Relaxed structures from a DFT study of BO adsorbed on Ru(10-15)

They can include metastable forms and reference structures, such as a clean host or a free molecule. Learned potentials proposed many of the starting structures, and made any amorphous part.

A slab (BORu80), relaxed in rev-vdW-DF2 with the first 40 atoms held:
82
Lattice="12.5651 0 0 -1.1695 10.7792 0 0 0 22.5" pbc="T T F"
Ru 6.883 0.747 6
Ru 6.591 3.442 6
Ru 6.299 6.136 6
Ru 6.006 8.831 6
Ru 0.308 0.034 6.134
Ru 0.016 2.728 6.134
Ru -0.276 5.423 6.134
Ru -0.569 8.118 6.134
Ru 4.544 1.856 6.804
Ru 4.252 4.551 6.804
Ru 3.96 7.246 6.804
Ru 3.667 9.941 6.804
Ru 10.535 1.143 6.937
Ru 10.242 3.838 6.937
Ru 9.95 6.533 6.937
Ru 9.657 9.227 6.937
Ru 2.498 0.271 7.607
Ru 2.205 2.966 7.607
Ru 1.913 5.661 7.607
Ru 1.621 8.355 7.607
Ru 8.196 2.252 7.741
Ru 7.903 4.947 7.741
Ru 7.611 7.642 7.741
Ru 7.318 10.337 7.741
Ru 0.159 1.381 8.411
Ru -0.134 4.075 8.411
Ru -0.426 6.77 8.411
Ru -0.718 9.465 8.411
Ru 6.149 0.667 8.544
Ru 5.857 3.362 8.544
Ru 5.564 6.057 8.544
Ru 5.272 8.752 8.544
Ru 10.385 2.49 9.214
Ru 10.092 5.185 9.214
Ru 9.8 7.88 9.214
Ru 9.508 10.574 9.214
Ru 3.81 1.777 9.348
Ru 3.518 4.471 9.348
Ru 3.225 7.166 9.348
Ru 2.933 9.861 9.348
Ru 8.344 0.905 10.005
Ru 8.037 3.591 10
Ru 7.748 6.294 10.013
Ru 7.451 8.996 9.999
Ru 1.767 0.187 10.118
Ru 1.477 2.89 10.118
Ru 1.181 5.579 10.116
Ru 0.888 8.277 10.114
Ru 5.997 2.01 10.806
Ru 5.718 4.716 10.799
Ru 5.422 7.401 10.801
Ru 5.123 10.104 10.801
Ru 11.966 1.298 10.94
Ru 11.381 6.688 10.948
Ru 11.681 4.005 10.955
Ru 11.1 9.373 10.954
Ru 3.933 0.433 11.642
Ru 3.644 3.117 11.648
Ru 3.341 5.816 11.646
Ru 9.624 2.406 11.728
Ru 9.348 5.056 11.711
Ru 9.045 7.846 11.71
Ru 3.045 8.509 11.657
Ru 8.747 10.493 11.73
Ru 1.57 1.535 12.325
Ru 1.278 4.229 12.337
Ru 0.995 6.924 12.319
Ru 0.695 9.612 12.336
Ru 7.56 0.821 12.475
Ru 7.251 3.501 12.475
Ru 6.663 8.918 12.474
Ru 7.011 6.216 12.576
Ru 11.9 2.639 13.089
Ru 11.597 5.364 13.141
Ru 11.306 8.026 13.14
Ru 11.02 10.754 13.089
Ru 5.32 1.939 13.238
Ru 5.031 4.638 13.228
Ru 4.74 7.331 13.23
Ru 4.437 10.024 13.231
B 9.134 6.444 13.368
O 10.125 6.55 14.278

A slab (BORu80), relaxed in rev-vdW-DF2 with the first 40 atoms held:
82
Lattice="12.5651 0 0 -1.1695 10.7792 0 0 0 22.5" pbc="T T F"
Ru 6.883 0.747 6
Ru 6.591 3.442 6
Ru 6.299 6.136 6
Ru 6.006 8.831 6
Ru 0.308 0.034 6.134
Ru 0.016 2.728 6.134
Ru -0.276 5.423 6.134
Ru -0.569 8.118 6.134
Ru 4.544 1.856 6.804
Ru 4.252 4.551 6.804
Ru 3.96 7.246 6.804
Ru 3.667 9.941 6.804
Ru 10.535 1.143 6.937
Ru 10.242 3.838 6.937
Ru 9.95 6.533 6.937
Ru 9.657 9.227 6.937
Ru 2.498 0.271 7.607
Ru 2.205 2.966 7.607
Ru 1.913 5.661 7.607
Ru 1.621 8.355 7.607
Ru 8.196 2.252 7.741
Ru 7.903 4.947 7.741
Ru 7.611 7.642 7.741
Ru 7.318 10.337 7.741
Ru 0.159 1.381 8.411
Ru -0.134 4.075 8.411
Ru -0.426 6.77 8.411
Ru -0.718 9.465 8.411
Ru 6.149 0.667 8.544
Ru 5.857 3.362 8.544
Ru 5.564 6.057 8.544
Ru 5.272 8.752 8.544
Ru 10.385 2.49 9.214
Ru 10.092 5.185 9.214
Ru 9.8 7.88 9.214
Ru 9.508 10.574 9.214
Ru 3.81 1.777 9.348
Ru 3.518 4.471 9.348
Ru 3.225 7.166 9.348
Ru 2.933 9.861 9.348
Ru 8.329 0.896 10
Ru 8.04 3.599 10.013
Ru 7.743 6.301 9.999
Ru 7.467 8.99 10.005
Ru 1.769 0.195 10.118
Ru 1.474 2.884 10.116
Ru 1.18 5.582 10.115
Ru 0.89 8.271 10.118
Ru 6.011 2.021 10.8
Ru 5.714 4.706 10.801
Ru 5.415 7.409 10.801
Ru 5.12 10.094 10.806
Ru 11.673 3.993 10.948
Ru 11.089 9.383 10.941
Ru 11.973 1.31 10.955
Ru 11.392 6.678 10.954
Ru 3.936 0.422 11.648
Ru 3.633 3.121 11.647
Ru 3.056 8.517 11.642
Ru 9.64 2.361 11.711
Ru 9.338 5.151 11.711
Ru 3.337 5.814 11.657
Ru 9.039 7.798 11.73
Ru 8.747 10.49 11.728
Ru 1.57 1.534 12.338
Ru 1.286 4.229 12.319
Ru 0.987 6.918 12.337
Ru 0.693 9.619 12.325
Ru 7.543 0.806 12.476
Ru 6.955 6.223 12.474
Ru 6.682 8.905 12.475
Ru 7.303 3.522 12.576
Ru 11.887 2.67 13.14
Ru 11.597 5.331 13.139
Ru 11.313 8.059 13.09
Ru 11.023 10.724 13.09
Ru 5.324 1.944 13.228
Ru 5.033 4.636 13.231
Ru 4.729 7.329 13.232
Ru 4.443 10.024 13.239
B 9.422 3.748 13.369
O 10.414 3.855 14.277

A slab (BORu80), relaxed in rev-vdW-DF2 with the first 40 atoms held:
82
Lattice="12.5651 0 0 -1.1695 10.7792 0 0 0 22.5" pbc="T T F"
Ru 6.883 0.747 6
Ru 6.591 3.442 6
Ru 6.299 6.136 6
Ru 6.006 8.831 6
Ru 0.308 0.034 6.134
Ru 0.016 2.728 6.134
Ru -0.276 5.423 6.134
Ru -0.569 8.118 6.134
Ru 4.544 1.856 6.804
Ru 4.252 4.551 6.804
Ru 3.96 7.246 6.804
Ru 3.667 9.941 6.804
Ru 10.535 1.143 6.937
Ru 10.242 3.838 6.937
Ru 9.95 6.533 6.937
Ru 9.657 9.227 6.937
Ru 2.498 0.271 7.607
Ru 2.205 2.966 7.607
Ru 1.913 5.661 7.607
Ru 1.621 8.355 7.607
Ru 8.196 2.252 7.741
Ru 7.903 4.947 7.741
Ru 7.611 7.642 7.741
Ru 7.318 10.337 7.741
Ru 0.159 1.381 8.411
Ru -0.134 4.075 8.411
Ru -0.426 6.77 8.411
Ru -0.718 9.465 8.411
Ru 6.149 0.667 8.544
Ru 5.857 3.362 8.544
Ru 5.564 6.057 8.544
Ru 5.272 8.752 8.544
Ru 10.385 2.49 9.214
Ru 10.092 5.185 9.214
Ru 9.8 7.88 9.214
Ru 9.508 10.574 9.214
Ru 3.81 1.777 9.348
Ru 3.518 4.471 9.348
Ru 3.225 7.166 9.348
Ru 2.933 9.861 9.348
Ru 8.352 0.906 10.004
Ru 8.056 3.6 10.014
Ru 7.764 6.296 10.01
Ru 7.473 8.992 10.002
Ru 1.771 0.192 10.118
Ru 1.473 2.882 10.11
Ru 1.18 5.585 10.11
Ru 0.894 8.276 10.118
Ru 5.997 2.016 10.795
Ru 5.692 4.708 10.805
Ru 5.412 7.403 10.796
Ru 5.125 10.1 10.793
Ru 11.966 1.302 10.934
Ru 11.649 3.992 10.907
Ru 11.379 6.685 10.934
Ru 11.09 9.383 10.936
Ru 3.925 0.427 11.65
Ru 3.646 3.12 11.645
Ru 3.353 5.82 11.644
Ru 9.633 2.398 11.75
Ru 9.05 7.811 11.736
Ru 3.05 8.508 11.65
Ru 8.756 10.489 11.739
Ru 9.328 5.103 11.751
Ru 1.571 1.514 12.327
Ru 0.98 6.938 12.327
Ru 0.705 9.62 12.323
Ru 1.282 4.229 12.351
Ru 7.554 0.831 12.463
Ru 7.259 3.518 12.471
Ru 6.971 6.206 12.468
Ru 6.676 8.896 12.463
Ru 11.871 2.647 13.076
Ru 11.576 5.35 13.076
Ru 11.305 8.043 13.08
Ru 11.013 10.741 13.081
Ru 5.347 1.906 13.236
Ru 4.755 7.371 13.237
Ru 4.451 10.027 13.226
Ru 5.115 4.645 13.322
B 2.768 4.394 13.706
O 3.577 4.485 14.713

A slab (BORu80), relaxed in rev-vdW-DF2 with the first 40 atoms held:
82
Lattice="12.5651 0 0 -1.1695 10.7792 0 0 0 22.5" pbc="T T F"
Ru 6.883 0.747 6
Ru 6.591 3.442 6
Ru 6.299 6.136 6
Ru 6.006 8.831 6
Ru 0.308 0.034 6.134
Ru 0.016 2.728 6.134
Ru -0.276 5.423 6.134
Ru -0.569 8.118 6.134
Ru 4.544 1.856 6.804
Ru 4.252 4.551 6.804
Ru 3.96 7.246 6.804
Ru 3.667 9.941 6.804
Ru 10.535 1.143 6.937
Ru 10.242 3.838 6.937
Ru 9.95 6.533 6.937
Ru 9.657 9.227 6.937
Ru 2.498 0.271 7.607
Ru 2.205 2.966 7.607
Ru 1.913 5.661 7.607
Ru 1.621 8.355 7.607
Ru 8.196 2.252 7.741
Ru 7.903 4.947 7.741
Ru 7.611 7.642 7.741
Ru 7.318 10.337 7.741
Ru 0.159 1.381 8.411
Ru -0.134 4.075 8.411
Ru -0.426 6.77 8.411
Ru -0.718 9.465 8.411
Ru 6.149 0.667 8.544
Ru 5.857 3.362 8.544
Ru 5.564 6.057 8.544
Ru 5.272 8.752 8.544
Ru 10.385 2.49 9.214
Ru 10.092 5.185 9.214
Ru 9.8 7.88 9.214
Ru 9.508 10.574 9.214
Ru 3.81 1.777 9.348
Ru 3.518 4.471 9.348
Ru 3.225 7.166 9.348
Ru 2.933 9.861 9.348
Ru 8.348 0.906 10.012
Ru 8.056 3.601 10.008
Ru 7.765 6.296 10.014
Ru 7.467 8.99 10.018
Ru 1.768 0.192 10.119
Ru 1.478 2.886 10.119
Ru 1.184 5.582 10.118
Ru 0.879 8.275 10.124
Ru 5.999 2.012 10.795
Ru 5.707 4.712 10.794
Ru 5.407 7.392 10.804
Ru 5.111 10.111 10.805
Ru 11.969 1.299 10.934
Ru 11.673 3.996 10.937
Ru 11.388 6.693 10.927
Ru 11.091 9.379 10.927
Ru 3.09 8.516 11.54
Ru 3.927 0.428 11.648
Ru 3.632 3.119 11.648
Ru 3.341 5.813 11.648
Ru 9.637 2.414 11.736
Ru 9.342 5.094 11.743
Ru 9.026 7.794 11.769
Ru 8.737 10.497 11.753
Ru 1.573 1.533 12.327
Ru 1.285 4.229 12.327
Ru 1.009 6.921 12.397
Ru 0.713 9.623 12.396
Ru 7.539 0.81 12.476
Ru 7.254 3.516 12.467
Ru 6.95 6.22 12.478
Ru 6.667 8.9 12.476
Ru 11.895 2.655 13.08
Ru 11.597 5.353 13.079
Ru 11.246 8.037 13.079
Ru 11.005 10.735 13.074
Ru 5.316 1.952 13.226
Ru 5.025 4.625 13.225
Ru 4.727 7.336 13.283
Ru 4.434 10.016 13.283
B 2.227 8.416 13.524
O 3.2 8.527 14.437

A slab (BORu80), relaxed in rev-vdW-DF2 with the first 40 atoms held:
82
Lattice="12.5651 0 0 -1.1695 10.7792 0 0 0 22.5" pbc="T T F"
Ru 6.883 0.747 6
Ru 6.591 3.442 6
Ru 6.299 6.136 6
Ru 6.006 8.831 6
Ru 0.308 0.034 6.134
Ru 0.016 2.728 6.134
Ru -0.276 5.423 6.134
Ru -0.569 8.118 6.134
Ru 4.544 1.856 6.804
Ru 4.252 4.551 6.804
Ru 3.96 7.246 6.804
Ru 3.667 9.941 6.804
Ru 10.535 1.143 6.937
Ru 10.242 3.838 6.937
Ru 9.95 6.533 6.937
Ru 9.657 9.227 6.937
Ru 2.498 0.271 7.607
Ru 2.205 2.966 7.607
Ru 1.913 5.661 7.607
Ru 1.621 8.355 7.607
Ru 8.196 2.252 7.741
Ru 7.903 4.947 7.741
Ru 7.611 7.642 7.741
Ru 7.318 10.337 7.741
Ru 0.159 1.381 8.411
Ru -0.134 4.075 8.411
Ru -0.426 6.77 8.411
Ru -0.718 9.465 8.411
Ru 6.149 0.667 8.544
Ru 5.857 3.362 8.544
Ru 5.564 6.057 8.544
Ru 5.272 8.752 8.544
Ru 10.385 2.49 9.214
Ru 10.092 5.185 9.214
Ru 9.8 7.88 9.214
Ru 9.508 10.574 9.214
Ru 3.81 1.777 9.348
Ru 3.518 4.471 9.348
Ru 3.225 7.166 9.348
Ru 2.933 9.861 9.348
Ru 8.332 0.896 10
Ru 8.039 3.599 10.008
Ru 7.745 6.302 10
Ru 7.47 8.99 10.008
Ru 1.768 0.19 10.114
Ru 1.474 2.885 10.121
Ru 1.183 5.582 10.121
Ru 0.89 8.277 10.113
Ru 6.003 2.026 10.813
Ru 5.711 4.701 10.814
Ru 5.417 7.41 10.801
Ru 5.124 10.095 10.803
Ru 11.971 1.304 10.942
Ru 11.69 3.995 10.932
Ru 11.388 6.684 10.941
Ru 11.089 9.383 10.941
Ru 3.63 3.124 11.648
Ru 3.045 8.511 11.643
Ru 3.927 0.431 11.655
Ru 9.65 2.381 11.692
Ru 9.353 5.133 11.692
Ru 3.34 5.806 11.659
Ru 9.043 7.794 11.735
Ru 8.75 10.495 11.735
Ru 1.58 1.524 12.331
Ru 1.277 4.228 12.334
Ru 0.994 6.931 12.328
Ru 0.697 9.618 12.325
Ru 7.534 0.796 12.47
Ru 7.315 3.522 12.544
Ru 6.944 6.231 12.47
Ru 6.681 8.906 12.476
Ru 11.826 2.673 13.107
Ru 11.543 5.316 13.106
Ru 11.305 8.039 13.085
Ru 11.01 10.741 13.085
Ru 5.303 1.931 13.239
Ru 5.01 4.642 13.243
Ru 4.724 7.33 13.23
Ru 4.435 10.024 13.232
B 9.756 3.781 13.492
O 8.675 3.668 14.232
